Relaxed surfaces of MgBeF4 (Cmcm)

Miller indices refer to the conventional cell with roughly a = 5.2 Å, b = 7.7 Å, c = 6.2 Å. A slab's termination, or an adsorbate's site, needn't be the most stable one. Unless it was free, the lattice is the bulk crystal's, which may come from another functional.

A (112) slab (10 Be, 40 F and 10 Mg atoms), relaxed in r2SCAN+rVV10:
60
Lattice="4.6245 0 0 -1.3403 10.644 0 0 0 27.7285" pbc="T T F"
F 3.402 8.558 7.592
F 1.54 10.496 7.938
F 3.176 2.84 8.231
F -0.652 5.339 8.338
Be 2.844 9.818 8.366
F 0.461 0.398 8.638
Mg 2.039 1.406 8.74
Mg 3.305 7.07 8.845
Be 3.92 3.94 9.041
F 0.723 3.312 9.413
F 1.639 6.497 9.585
F 2.587 9.007 9.704
F 3.18 4.192 10.372
F 2.301 1.571 10.711
F -0.466 7.16 10.661
Be 1.021 6.684 10.978
F 0.175 9.862 11.009
Mg 1.613 3.487 11.205
Mg 3.262 8.791 11.485
Be 2.245 0.331 11.721
F 1.059 5.359 11.827
F 1.683 7.739 11.842
F 0.073 2.789 12.118
F 2.371 10.509 12.092
F 1.556 0.749 13.002
F 2.532 3.642 13.082
Be 4.002 3.165 13.408
F -0.727 8.773 13.379
F 3.215 6.375 13.534
Mg 0 0 13.864
Mg 1.642 5.322 13.864
F 0.07 4.269 14.194
F 4.011 1.871 14.349
Be -0.718 7.479 14.32
F 0.752 7.002 14.646
F 1.728 9.895 14.726
F 0.913 0.135 15.637
F 3.211 7.855 15.61
F 1.602 2.905 15.886
F 2.225 5.285 15.902
Be 1.04 10.313 16.007
Mg 0.022 1.853 16.243
Mg 1.671 7.157 16.524
F 3.109 0.782 16.719
Be 2.264 3.96 16.75
F 0.983 9.073 17.018
F 3.751 3.484 17.068
F 0.104 6.452 17.357
F 0.697 1.637 18.024
F 1.645 4.147 18.144
F 2.561 7.332 18.316
Be -0.636 6.704 18.688
Mg -0.021 3.574 18.883
Mg 1.245 9.238 18.988
F 2.823 10.246 19.09
Be 0.44 0.826 19.363
F 3.936 5.305 19.39
F 0.108 7.804 19.497
F 1.744 0.148 19.791
F -0.118 2.086 20.136

A (111) slab (12 Be, 48 F and 12 Mg atoms), relaxed in r2SCAN+rVV10:
72
Lattice="7.741 0 0 -1.962 9.0384 0 0 0 24.9629" pbc="T T F"
F 2.04 6.454 6.686
Mg 3.626 7.491 7.228
F 5.134 8.705 7.152
F -0.234 5.113 7.287
F 4.678 5.922 7.301
F 2.252 8.92 7.536
Be 0.882 6.107 7.621
F 0.124 7.547 7.908
Mg 5.903 4.944 8.292
Be 1.05 8.682 8.377
F 1.985 0.727 8.858
Mg 5.78 8.969 8.898
F 5.057 3.414 8.998
F 1.449 5.781 8.988
F 4.077 7.822 9.207
F 7.158 1.479 9.831
F 6.153 6.098 9.788
F 1.675 8.319 9.901
F 2.73 3.723 9.977
Be 4.156 3.306 10.239
Be 3.125 7.783 10.417
F -0.085 3.849 10.584
F -1.065 8.332 10.637
Mg 1.479 4.982 10.732
F 4.059 1.79 10.797
Mg 2.425 0.623 10.873
Be -0.13 2.382 11
F 3.057 6.335 10.953
Be -1.045 6.782 11.034
F 4.758 4.138 11.381
F 0.364 6.438 11.439
F 3.637 8.734 11.447
F 1.282 1.975 11.455
F 6.726 2.117 12.308
F 5.777 6.537 12.309
Mg 4.981 1.195 12.47
Mg 3.995 5.486 12.492
F 3.199 0.143 12.653
F 2.25 4.563 12.655
F 0.87 0.243 13.524
F -0.048 4.706 13.508
F 3.376 6.985 13.516
F 4.218 2.542 13.582
Be 0.318 8.937 13.929
F 5.918 0.345 14.01
Be 1.365 4.299 13.963
Mg -1.19 6.058 14.09
Mg -0.245 1.699 14.231
F 4.917 4.89 14.166
F 0.338 7.387 14.325
F 1.32 2.832 14.379
Be 3.888 7.936 14.546
Be 4.82 3.374 14.724
F 6.246 2.957 14.986
F 1.818 5.202 15.131
F 5.339 7.4 15.062
F 2.823 0.582 15.174
F 2.937 7.897 15.756
F 7.526 0.899 15.975
F 3.918 3.266 15.965
F -0.751 5.953 16.105
Mg 1.234 6.75 16.065
Be 5.964 7.037 16.586
Mg 3.073 1.736 16.671
F -0.851 8.172 17.055
Be 0.352 0.574 17.341
F 4.762 6.799 17.427
F 4.297 0.759 17.662
F 1.469 1.567 17.676
Mg 3.388 8.228 17.735
F 1.88 7.014 17.811
F 6.936 0.227 18.277

A (110) slab (6 Be, 24 F and 6 Mg atoms), relaxed in r2SCAN+rVV10:
36
Lattice="4.6245 0 0 0 6.2079 0 0 0 26.069" pbc="T T F"
F 1.41 3.396 7.554
Be 2.132 4.656 7.597
F 1.41 5.916 7.554
F 3.962 1.552 7.678
F 3.61 4.656 7.817
Mg 4.514 0.081 8.723
Mg 4.514 3.023 8.723
F 2.934 0.252 9.831
F 0.811 1.552 9.795
F 2.934 2.852 9.831
F 0.563 4.656 9.851
Be 2.294 1.552 10.306
Be 0.599 4.656 11.456
F 2.376 1.552 11.891
F 4.539 3.387 11.931
F 4.539 5.925 11.931
F 2.072 4.656 12.052
Mg 2.982 0 13.035
Mg 2.982 3.104 13.035
F 3.892 1.552 14.017
F 1.426 0.283 14.138
F 1.426 2.821 14.138
F 3.589 4.656 14.178
Be 0.741 1.552 14.613
Be 3.671 4.656 15.763
F 0.777 1.552 16.218
F 3.03 3.356 16.238
F 3.03 5.956 16.238
F 0.529 4.656 16.274
Mg 1.45 3.185 17.346
Mg 1.45 6.127 17.346
F 2.355 1.552 18.252
F 2.003 4.656 18.391
F 4.555 0.292 18.515
Be 3.833 1.552 18.472
F 4.555 2.812 18.515

A (010) slab (6 Be, 24 F and 6 Mg atoms), relaxed in r2SCAN+rVV10:
36
Lattice="5.252 0 0 0 6.2079 0 0 0 25.7396" pbc="T T F"
F 1.375 4.55 7.229
F 3.877 4.55 7.229
Be 2.626 4.541 8.039
Mg 0 4.581 8.451
F 2.626 3.332 9.055
F 2.626 5.753 9.062
F 0 0.137 9.177
F 0 2.829 9.214
Be 0 1.473 9.9
F 1.324 1.459 10.792
F 3.928 1.459 10.792
Mg 2.626 3.009 10.932
Mg 2.626 6.125 10.933
F 1.293 4.568 11.14
F 3.959 4.568 11.14
Be 0 4.567 12.08
F 2.626 0.191 12.845
F 2.626 2.736 12.844
F 0 3.295 12.895
F 0 5.84 12.896
Be 2.626 1.464 13.659
F 1.333 1.464 14.6
F 3.919 1.464 14.6
Mg 0 3.021 14.807
Mg 0 6.113 14.807
F 1.302 4.563 14.948
F 3.95 4.563 14.948
Be 2.626 4.577 15.839
F 2.626 5.933 16.526
F 2.626 3.241 16.563
F 0 0.228 16.684
F 0 2.649 16.678
Mg 2.626 1.477 17.288
Be 0 1.437 17.701
F 1.251 1.446 18.511
F 4.001 1.446 18.511
